Relaxed surfaces of NaP4Ga3Sn (P3m1)

Miller indices refer to the conventional cell with roughly a = 3.8 Å, c = 15.1 Å. A slab's termination, or an adsorbate's site, needn't be the most stable one. Unless it was free, the lattice is the bulk crystal's, which may come from another functional.

A (10-16) slab (36 Ga, 12 Na, 48 P and 12 Sn atoms), relaxed in r2SCAN+rVV10 with the first 38 atoms held:
108
Lattice="7.6944 0 0 0 25.0748 0 0 0 26.8877" pbc="T T F"
Na 0 19.766 11.433
Na 3.847 19.766 11.433
Ga 0 8.99 11.919
Ga 3.847 8.99 11.919
P 1.924 7.643 11.98
P 5.771 7.643 11.98
Sn 1.924 13.258 12.037
Sn 5.771 13.258 12.037
Ga 0 3.544 12.085
Ga 3.847 3.544 12.085
P 1.924 2.205 12.157
P 5.771 2.205 12.157
P 1.924 21.793 12.269
P 5.771 21.793 12.269
Ga 0 23.185 12.268
Ga 3.847 23.185 12.268
P 0 14.898 12.363
P 3.847 14.898 12.363
Na 1.924 17.11 13.444
Na 5.771 17.11 13.444
Ga 1.924 6.334 13.93
Ga 5.771 6.334 13.93
P 0 4.987 13.991
P 3.847 4.987 13.991
Sn 0 10.602 14.048
Sn 3.847 10.602 14.048
Ga 1.924 0.888 14.097
Ga 5.771 0.888 14.097
P 0 24.623 14.168
P 3.847 24.623 14.168
P 0 19.137 14.281
P 3.847 19.137 14.281
Ga 1.924 20.529 14.28
Ga 5.771 20.529 14.28
P 1.924 12.242 14.374
P 5.771 12.242 14.374
Na 0 14.454 15.455
Na 3.847 14.454 15.455
Na 0 24.997 7.405
P 1.925 12.839 7.791
P 5.77 12.839 7.791
P 1.924 7.39 7.936
P 5.771 7.39 7.936
Sn 1.91 18.981 8.076
Sn 5.784 18.981 8.076
P 1.901 1.964 8.168
P 5.794 1.964 8.168
Ga 0 13.992 8.392
Ga 3.847 13.995 8.395
P 3.847 20.472 8.437
Ga 0 8.534 8.498
Ga 3.847 8.537 8.49
P 0 20.521 8.451
Ga 3.847 3.081 8.646
Ga 0 3.137 8.715
Na 1.968 22.37 9.422
Na 5.726 22.37 9.422
Ga 1.925 11.685 9.859
Ga 5.769 11.685 9.859
Ga 1.935 6.25 10.024
Ga 5.759 6.25 10.024
P 0 10.331 9.972
P 3.847 10.327 9.967
P 3.847 4.876 10.12
Sn 0 16.033 10.058
Sn 3.847 16.041 10.058
P 0 4.926 10.164
P 0 24.444 10.228
P 3.847 24.438 10.238
Ga 1.936 0.717 10.291
Ga 5.758 0.717 10.291
P 1.919 17.615 10.352
P 5.776 17.615 10.352
Ga 0 3.526 15.88
P 1.988 2.357 15.981
P 5.706 2.357 15.981
Ga 3.847 3.853 16.104
Sn 1.939 7.894 16.092
Sn 5.755 7.894 16.092
P 1.925 21.995 16.162
P 5.769 21.995 16.162
Ga 0 23.332 16.183
Ga 3.847 23.34 16.182
P 1.921 16.55 16.266
P 5.773 16.55 16.266
P 0 9.549 16.382
P 3.847 9.567 16.39
Ga 3.847 17.947 16.382
Ga 0 17.952 16.379
Na 1.96 11.792 17.491
Na 5.734 11.792 17.491
Ga 1.93 0.635 17.551
Ga 5.765 0.635 17.551
Sn 0 5.441 17.75
Ga 1.924 20.309 17.762
Ga 5.771 20.309 17.762
Ga 1.921 14.913 17.891
Ga 5.773 14.913 17.891
P 0 24.636 18.199
P 3.847 24.621 18.21
P 0 13.718 18.347
P 1.955 6.823 18.422
P 5.739 6.823 18.422
P 3.847 13.746 18.371
P 0 19.214 18.405
P 3.847 19.213 18.404
Sn 3.847 5 18.555
Na 0 8.657 19.343

A (10-13) slab (12 Ga, 4 Na, 16 P and 4 Sn atoms), relaxed in r2SCAN+rVV10 with the first 12 atoms held:
36
Lattice="3.8472 0 0 1.9236 18.1392 0 0 0 25.6051" pbc="T T F"
P 3.847 1.824 10.703
Ga 3.847 6.308 11.002
P 1.924 5.058 11.507
P 1.924 10.191 12.235
Ga 3.847 16.139 12.17
Sn 3.847 8.536 12.474
Na 3.847 12.637 12.519
P 1.924 14.826 12.634
Ga 3.847 1.227 12.971
P 3.847 18.127 13.483
Ga 1.924 4.472 13.782
P 3.847 3.222 14.288
P 1.922 3.455 7.789
Ga 3.846 4.693 7.939
P 3.846 6.923 8.631
Ga 1.922 8.242 8.807
P 3.847 12.127 9.129
Sn 1.923 10.723 9.719
Na 1.923 14.297 9.741
P 3.847 16.582 9.721
Ga 1.923 17.825 9.854
Ga 1.923 3.059 10.158
P 3.848 8.321 14.995
Ga 1.924 14.468 15.052
Na 1.924 10.808 15.187
Sn 1.925 6.663 15.266
P 3.848 13.081 15.34
Ga 3.847 17.445 15.833
Ga 3.848 2.149 16.395
P 1.924 16.301 16.485
P 1.924 1.305 17.289
Ga 3.846 11.939 17.356
P 1.924 6.219 17.741
P 1.922 10.953 18.137
Na 3.847 8.78 18.214
Sn 3.847 4.594 18.314
